Relaxed structures: Fm-3m CaO(100) on Pnma ScAlO3(100)

6 cells of CaO(100) on 2 of ScAlO3(100), with [001] along [001]; the film is strained by +2.8% and −0.1% in the plane and −0.4% along its normal. The learned potential PET-MAD placed the film on the substrate, for up to three pairs of terminations. DFT then relaxed up to 6 Å on each side of the interface, with the rest of the substrate held and the rest of the film rigid, and the same atoms of each slab alone.

The interface (28 Al, 48 Ca, 132 O and 28 Sc atoms), relaxed in r2SCAN+rVV10:
236
Lattice="4.9255 0 0 0 14.3663 0 0 0 50.4" pbc="T T F"
O 3.264 0.16 7.116
O 3.263 3.433 7.116
O 3.264 7.343 7.116
O 3.263 10.616 7.116
O 0.538 1.796 7.648
O 0.538 8.979 7.648
Sc 2.614 5.389 7.716
Sc 2.614 12.572 7.716
O 4.576 5.387 8.04
O 4.576 12.57 8.04
Al 4.822 0.117 8.067
Sc 2.485 1.797 8.118
Al 4.822 3.475 8.067
Al 4.822 7.3 8.067
Sc 2.485 8.98 8.118
Al 4.822 10.658 8.067
O 1.48 4.022 8.953
O 1.48 6.753 8.954
O 1.48 11.205 8.953
O 1.48 13.936 8.954
O 4.004 0.423 9.636
O 4.003 3.168 9.634
O 4.004 7.606 9.636
O 4.003 10.351 9.634
Sc 0.152 5.387 10.203
Sc 0.152 12.57 10.203
O 1.853 1.795 10.301
O 1.853 8.978 10.301
Al 2.45 0.029 10.556
Al 2.449 3.563 10.556
Al 2.45 7.212 10.556
Al 2.449 10.746 10.556
O 3.044 5.386 10.73
O 3.044 12.57 10.73
Sc 4.826 1.796 10.964
Sc 4.826 8.979 10.964
O 0.958 4.037 11.599
O 0.96 6.739 11.599
O 0.958 11.22 11.599
O 0.96 13.922 11.599
O 3.404 0.435 12.164
O 3.404 3.157 12.164
O 3.404 7.618 12.164
O 3.404 10.34 12.164
Sc 2.359 5.387 12.817
Sc 2.359 12.57 12.817
O 0.585 1.796 12.957
O 0.585 8.979 12.957
Al 0 0 13.182
Al 0 3.592 13.182
Al 0 7.183 13.182
Al 0 10.775 13.182
O 4.34 5.387 13.407
O 4.34 12.57 13.407
Sc 2.567 1.796 13.547
Sc 2.567 8.979 13.547
O 1.522 4.026 14.2
O 1.522 6.749 14.2
O 1.522 11.209 14.2
O 1.522 13.932 14.2
O 3.984 0.435 14.776
O 3.984 3.157 14.776
O 3.984 7.618 14.776
O 3.984 10.34 14.776
Sc 0.104 5.387 15.429
Sc 0.104 12.57 15.429
O 1.878 1.796 15.569
O 1.878 8.979 15.569
Al 2.463 0 15.794
Al 2.463 3.592 15.794
Al 2.463 7.183 15.794
Al 2.463 10.775 15.794
O 3.048 5.387 16.019
O 3.048 12.57 16.019
Sc 4.822 1.796 16.159
Sc 4.822 8.979 16.159
O 0.941 4.026 16.812
O 0.941 6.749 16.812
O 0.941 11.209 16.812
O 0.941 13.932 16.812
O 3.404 0.435 17.388
O 3.404 3.157 17.388
O 3.404 7.618 17.388
O 3.404 10.34 17.388
Sc 2.359 5.387 18.041
Sc 2.359 12.57 18.041
O 0.585 1.796 18.181
O 0.585 8.979 18.181
Al 0 0 18.406
Al 0 3.592 18.406
Al 0 7.183 18.406
Al 0 10.775 18.406
O 4.34 5.387 18.631
O 4.34 12.57 18.631
Sc 2.567 1.796 18.771
Sc 2.567 8.979 18.771
O 1.522 4.026 19.424
O 1.522 6.749 19.424
O 1.522 11.209 19.424
O 1.522 13.932 19.424
O 3.977 0.442 20.011
O 3.978 3.138 19.998
O 3.978 7.637 19.998
O 3.977 10.333 20.01
Sc 0.079 5.388 20.584
Sc 0.127 12.57 20.64
O 1.875 1.796 20.84
O 1.876 8.978 20.84
Al 2.458 3.59 20.995
Al 2.458 7.185 20.995
Al 2.498 10.79 21.08
Al 2.498 14.351 21.079
O 3.04 5.388 21.198
O 3.097 12.57 21.338
Sc 4.794 1.765 21.425
Sc 4.794 9.01 21.425
O 0.89 4.034 21.939
O 0.89 6.741 21.94
O 0.943 11.174 21.989
O 0.944 13.967 21.99
O 3.372 3.206 22.631
O 3.373 7.569 22.631
O 3.497 0.459 22.678
O 3.497 10.316 22.677
Sc 2.28 5.388 23.196
Al 4.913 3.765 23.481
Al 4.913 7.011 23.482
Sc 2.531 12.572 23.509
O 0.385 1.872 23.616
O 0.386 8.903 23.617
Al 0.174 10.817 23.587
Al 0.174 14.325 23.587
O 4.143 5.388 23.914
Sc 2.406 1.994 24.082
Sc 2.407 8.782 24.08
O 4.493 12.571 24.057
O 1.455 3.988 24.477
O 1.456 6.787 24.477
O 1.744 10.948 24.514
O 1.744 14.195 24.515
O 2.962 2.535 25.942
O 2.962 8.243 25.94
Ca 2.618 5.387 26.249
Ca 0.241 2.894 26.548
Ca 0.241 7.884 26.547
Ca 0.299 12.572 26.535
Ca 2.698 0.379 26.731
Ca 2.698 10.398 26.73
O 0.198 0.579 26.798
O 0.07 5.388 26.765
O 0.199 10.198 26.797
O 2.81 12.572 26.882
Ca 0.215 5.389 28.947
O 2.655 5.389 28.941
Ca 0.239 0.571 29.036
O 0.255 2.989 28.964
O 0.255 7.789 28.964
Ca 0.239 10.207 29.036
O 2.692 0.66 29.071
Ca 2.708 2.997 29.083
Ca 2.708 7.78 29.083
O 2.692 10.117 29.071
O 0.275 12.572 29.087
Ca 2.721 12.572 29.102
O 0.239 0.6 31.412
Ca 2.702 0.6 31.412
Ca 0.239 2.994 31.412
O 2.702 2.994 31.412
O 0.239 5.389 31.412
Ca 2.702 5.389 31.412
Ca 0.239 7.783 31.412
O 2.702 7.783 31.412
O 0.239 10.177 31.412
Ca 2.702 10.177 31.412
Ca 0.239 12.572 31.412
O 2.702 12.572 31.412
Ca 0.239 0.6 33.8
O 2.702 0.6 33.8
O 0.239 2.994 33.8
Ca 2.702 2.994 33.8
Ca 0.239 5.389 33.8
O 2.702 5.389 33.8
O 0.239 7.783 33.8
Ca 2.702 7.783 33.8
Ca 0.239 10.177 33.8
O 2.702 10.177 33.8
O 0.239 12.572 33.8
Ca 2.702 12.572 33.8
O 0.239 0.6 36.187
Ca 2.702 0.6 36.187
Ca 0.239 2.994 36.187
O 2.702 2.994 36.187
O 0.239 5.389 36.187
Ca 2.702 5.389 36.187
Ca 0.239 7.783 36.187
O 2.702 7.783 36.187
O 0.239 10.177 36.187
Ca 2.702 10.177 36.187
Ca 0.239 12.572 36.187
O 2.702 12.572 36.187
Ca 0.239 0.6 38.575
O 2.702 0.6 38.575
O 0.239 2.994 38.575
Ca 2.702 2.994 38.575
Ca 0.239 5.389 38.575
O 2.702 5.389 38.575
O 0.239 7.783 38.575
Ca 2.702 7.783 38.575
Ca 0.239 10.177 38.575
O 2.702 10.177 38.575
O 0.239 12.572 38.575
Ca 2.702 12.572 38.575
O 0.237 0.599 40.945
O 2.699 2.994 40.945
O 0.237 5.388 40.945
O 2.699 7.782 40.945
O 0.237 10.177 40.945
O 2.699 12.571 40.945
Ca 2.705 0.599 40.953
Ca 0.242 2.994 40.953
Ca 2.705 5.388 40.953
Ca 0.242 7.782 40.953
Ca 2.705 10.177 40.953
Ca 0.242 12.571 40.953
Ca 0.24 0.598 43.3
O 2.701 0.597 43.273
O 0.238 2.991 43.273
Ca 2.703 2.992 43.3
Ca 0.24 5.386 43.3
O 2.701 5.386 43.273
O 0.238 7.78 43.273
Ca 2.703 7.781 43.3
Ca 0.24 10.175 43.3
O 2.701 10.174 43.273
O 0.238 12.569 43.273
Ca 2.703 12.569 43.3

The strained slab of Fm-3m CaO(100) alone (48 Ca and 48 O atoms), relaxed in r2SCAN+rVV10:
96
Lattice="4.9255 0 0 0 14.3663 0 0 0 30.24" pbc="T T F"
O 0.237 0.602 6.843
Ca 2.7 0.603 6.823
Ca 0.238 2.997 6.823
O 2.7 2.997 6.843
O 0.237 5.391 6.843
Ca 2.7 5.391 6.823
Ca 0.238 7.786 6.823
O 2.7 7.785 6.843
O 0.237 10.18 6.843
Ca 2.7 10.18 6.823
Ca 0.238 12.574 6.823
O 2.7 12.574 6.843
Ca 0.237 0.603 9.166
O 2.7 0.603 9.156
O 0.237 2.997 9.156
Ca 2.7 2.997 9.166
Ca 0.237 5.391 9.166
O 2.7 5.391 9.156
O 0.237 7.786 9.156
Ca 2.7 7.786 9.166
Ca 0.237 10.18 9.166
O 2.7 10.18 9.156
O 0.237 12.575 9.156
Ca 2.7 12.575 9.166
O 0.237 0.603 11.539
Ca 2.7 0.603 11.539
Ca 0.237 2.998 11.539
O 2.7 2.998 11.539
O 0.237 5.392 11.539
Ca 2.7 5.392 11.539
Ca 0.237 7.786 11.539
O 2.7 7.786 11.539
O 0.237 10.181 11.539
Ca 2.7 10.181 11.539
Ca 0.237 12.575 11.539
O 2.7 12.575 11.539
Ca 0.237 0.603 13.927
O 2.7 0.603 13.927
O 0.237 2.998 13.927
Ca 2.7 2.998 13.927
Ca 0.237 5.392 13.927
O 2.7 5.392 13.927
O 0.237 7.786 13.927
Ca 2.7 7.786 13.927
Ca 0.237 10.181 13.927
O 2.7 10.181 13.927
O 0.237 12.575 13.927
Ca 2.7 12.575 13.927
O 0.237 0.603 16.314
Ca 2.7 0.603 16.314
Ca 0.237 2.998 16.314
O 2.7 2.998 16.314
O 0.237 5.392 16.314
Ca 2.7 5.392 16.314
Ca 0.237 7.786 16.314
O 2.7 7.786 16.314
O 0.237 10.181 16.314
Ca 2.7 10.181 16.314
Ca 0.237 12.575 16.314
O 2.7 12.575 16.314
Ca 0.237 0.603 18.702
O 2.7 0.603 18.702
O 0.237 2.998 18.702
Ca 2.7 2.998 18.702
Ca 0.237 5.392 18.702
O 2.7 5.392 18.702
O 0.237 7.786 18.702
Ca 2.7 7.786 18.702
Ca 0.237 10.181 18.702
O 2.7 10.181 18.702
O 0.237 12.575 18.702
Ca 2.7 12.575 18.702
O 0.235 0.603 21.072
Ca 2.703 0.603 21.08
Ca 0.24 2.997 21.08
O 2.698 2.997 21.072
O 0.235 5.391 21.072
Ca 2.703 5.391 21.08
Ca 0.24 7.786 21.08
O 2.698 7.786 21.072
O 0.235 10.18 21.072
Ca 2.703 10.18 21.08
Ca 0.24 12.575 21.08
O 2.698 12.575 21.072
Ca 0.238 0.601 23.427
O 2.699 0.6 23.4
O 0.236 2.995 23.4
Ca 2.701 2.995 23.427
Ca 0.238 5.39 23.427
O 2.699 5.389 23.4
O 0.236 7.783 23.4
Ca 2.701 7.784 23.427
Ca 0.238 10.178 23.427
O 2.699 10.178 23.4
O 0.236 12.572 23.4
Ca 2.701 12.573 23.427
